Relaxed structures: FeAgCuO4

One point defect at a time was put into FeAgCuO4: Cu vacancy; Ag vacancy; Fe-on-Ag antisite. The perfect cell has 28 atoms. Its lattice was held, and the atoms relaxed.

FeAgCuO4 (Imma), spin-polarized, relaxed in PBEsol:
{"group": "Imma", "cell": {"a": 5.576, "b": 5.643, "c": 9.692}, "sites": [["Ag", "4e", 0, 0.25, 0.3457], ["Cu", "4d", 0.25, 0.25, 0.75], ["Fe", "4a", 0, 0, 0], ["O", "8h", 0, 0.0354, 0.8055], ["O", "8i", 0.2162, 0.25, 0.0054]]}

A neutral Cu vacancy in FeAgCuO4 (Imma), 28-atom cell, spin-polarized, relaxed in PBEsol:
27
Lattice="2.7882 2.8215 -4.8458 2.7882 2.8215 4.8458 5.5764 -5.643 0" pbc="T T T"
Ag 5.602 -1.258 -3.289
O 7.989 -2.928 -3.104
O 5.558 -3.005 -1.911
O 5.867 2.679 -1.789
O 5.952 0.107 -1.742
Ag 8.339 -1.564 -1.557
O 4.357 4.201 -0.222
O 4.418 -1.387 -0.064
O 4.302 -4.146 -0.044
Fe 5.576 -2.822 0
O 6.851 -1.497 0.044
Fe 5.644 0.021 0.018
Fe 11.085 -0.021 -0.018
O 4.399 1.323 0.002
Fe 5.576 2.822 0
O 6.754 4.32 -0.002
O 6.734 -4.256 0.064
O 6.796 1.442 0.222
Ag 2.736 1.223 1.479
O 5.285 2.964 1.789
O 5.595 -2.638 1.911
O 5.621 -0.186 1.959
Cu 9.674 -1.421 2.344
Cu 6.97 -1.411 2.423
Cu 4.267 -1.4 2.502
O 8.32 -2.636 2.887
Ag 5.628 1.599 3.367

A neutral Cu vacancy in FeAgCuO4 (Imma), 28-atom cell, spin-polarized, relaxed in r2SCAN:
27
Lattice="2.7981 2.8249 -4.9207 2.7981 2.8249 4.9207 5.5961 -5.6498 0" pbc="T T T"
Ag 5.633 -1.251 -3.328
O 7.962 -2.926 -3.178
O 5.579 -3.01 -1.928
O 5.944 2.697 -1.788
O 6.028 0.101 -1.743
Ag 8.358 -1.574 -1.592
O 4.38 4.201 -0.246
O 4.314 -4.139 -0.055
O 4.452 -1.383 -0.08
Fe 5.596 -2.825 0
Fe 5.681 0.019 0.013
Fe 11.107 -0.019 -0.013
O 4.432 1.315 -0.043
Fe 5.596 2.825 0
O 6.761 4.334 0.043
O 6.74 -4.267 0.08
O 6.878 -1.51 0.055
O 6.812 1.449 0.246
Ag 2.775 1.222 1.493
O 5.248 2.953 1.788
O 5.613 -2.64 1.928
O 5.645 -0.188 1.976
Cu 9.688 -1.426 2.371
Cu 6.995 -1.412 2.46
Cu 4.303 -1.398 2.55
O 8.346 -2.637 2.945
Ag 5.62 1.603 3.428

A neutral Ag vacancy in FeAgCuO4 (Imma), 28-atom cell, spin-polarized, relaxed in PBEsol:
{"group": "C2", "cell": {"a": 7.933, "b": 9.692, "c": 7.933, "beta": 90.68}, "sites": [["Ag", "2b", 0, 0.0299, 0.5], ["Ag", "4c", 0.2476, 0.2205, 0.75], ["Cu", "4c", 0.1238, 0.6244, 0.6301], ["Cu", "4c", 0.1288, 0.1221, 0.1225], ["Fe", "4c", 0.1237, 0.3764, 0.3698], ["Fe", "4c", 0.1292, 0.8711, 0.8767], ["O", "4c", 0.1047, 0.07, 0.8919], ["O", "4c", 0.1073, 0.3704, 0.6082], ["O", "4c", 0.1082, 0.5718, 0.3951], ["O", "4c", 0.1088, 0.8683, 0.1079], ["O", "4c", 0.1415, 0.8795, 0.6417], ["O", "4c", 0.1424, 0.6802, 0.8612], ["O", "4c", 0.1438, 0.1795, 0.3524], ["O", "4c", 0.1441, 0.3861, 0.1435]]}

A neutral Ag vacancy in FeAgCuO4 (Imma), 28-atom cell, spin-polarized, relaxed in r2SCAN:
{"group": "C2", "cell": {"a": 7.952, "b": 9.841, "c": 7.952, "beta": 90.55}, "sites": [["Ag", "2b", 0, 0.03, 0.5], ["Ag", "4c", 0.2486, 0.7198, 0.2485], ["Cu", "4c", 0.1233, 0.6235, 0.6311], ["Cu", "4c", 0.1291, 0.123, 0.1218], ["Fe", "4c", 0.1235, 0.3761, 0.37], ["Fe", "4c", 0.1292, 0.8719, 0.8769], ["O", "4c", 0.1048, 0.0693, 0.8912], ["O", "4c", 0.1075, 0.3691, 0.6076], ["O", "4c", 0.1078, 0.8707, 0.1081], ["O", "4c", 0.1092, 0.5684, 0.3949], ["O", "4c", 0.1418, 0.6831, 0.8638], ["O", "4c", 0.1421, 0.879, 0.6427], ["O", "4c", 0.1432, 0.1807, 0.3519], ["O", "4c", 0.1437, 0.3858, 0.1428]]}

A neutral Fe-on-Ag antisite in FeAgCuO4 (Imma), 28-atom cell, spin-polarized, relaxed in PBEsol:
{"group": "C2", "cell": {"a": 7.933, "b": 9.692, "c": 7.933, "beta": 90.68}, "sites": [["Ag", "2b", 0, 0.029, 0.5], ["Ag", "4c", 0.2463, 0.2208, 0.7436], ["Cu", "4c", 0.1247, 0.6232, 0.6294], ["Cu", "4c", 0.1291, 0.1219, 0.1217], ["Fe", "2a", 0, 0.5309, 0], ["Fe", "4c", 0.1234, 0.3776, 0.3701], ["Fe", "4c", 0.1234, 0.8795, 0.88], ["O", "4c", 0.1061, 0.8679, 0.112], ["O", "4c", 0.1064, 0.0685, 0.891], ["O", "4c", 0.1081, 0.5689, 0.3931], ["O", "4c", 0.1088, 0.37, 0.602], ["O", "4c", 0.1313, 0.6605, 0.8735], ["O", "4c", 0.1318, 0.3999, 0.1264], ["O", "4c", 0.1425, 0.8786, 0.6506], ["O", "4c", 0.1425, 0.1827, 0.3485]]}

A neutral Fe-on-Ag antisite in FeAgCuO4 (Imma), 28-atom cell, spin-polarized, relaxed in r2SCAN (doubtful):
{"group": "C2", "cell": {"a": 7.952, "b": 9.841, "c": 7.952, "beta": 90.55}, "sites": [["Ag", "2b", 0, 0.0292, 0.5], ["Ag", "4c", 0.2496, 0.222, 0.7457], ["Cu", "4c", 0.1248, 0.6233, 0.6286], ["Cu", "4c", 0.1271, 0.1203, 0.122], ["Fe", "2a", 0, 0.5313, 0], ["Fe", "4c", 0.1242, 0.3771, 0.3725], ["Fe", "4c", 0.1267, 0.8803, 0.8821], ["O", "4c", 0.1071, 0.8709, 0.1091], ["O", "4c", 0.1081, 0.0675, 0.8881], ["O", "4c", 0.1092, 0.5673, 0.3927], ["O", "4c", 0.1105, 0.3707, 0.6029], ["O", "4c", 0.1284, 0.3994, 0.1288], ["O", "4c", 0.1316, 0.6575, 0.8732], ["O", "4c", 0.1411, 0.1856, 0.3499], ["O", "4c", 0.1454, 0.8779, 0.6495]]}
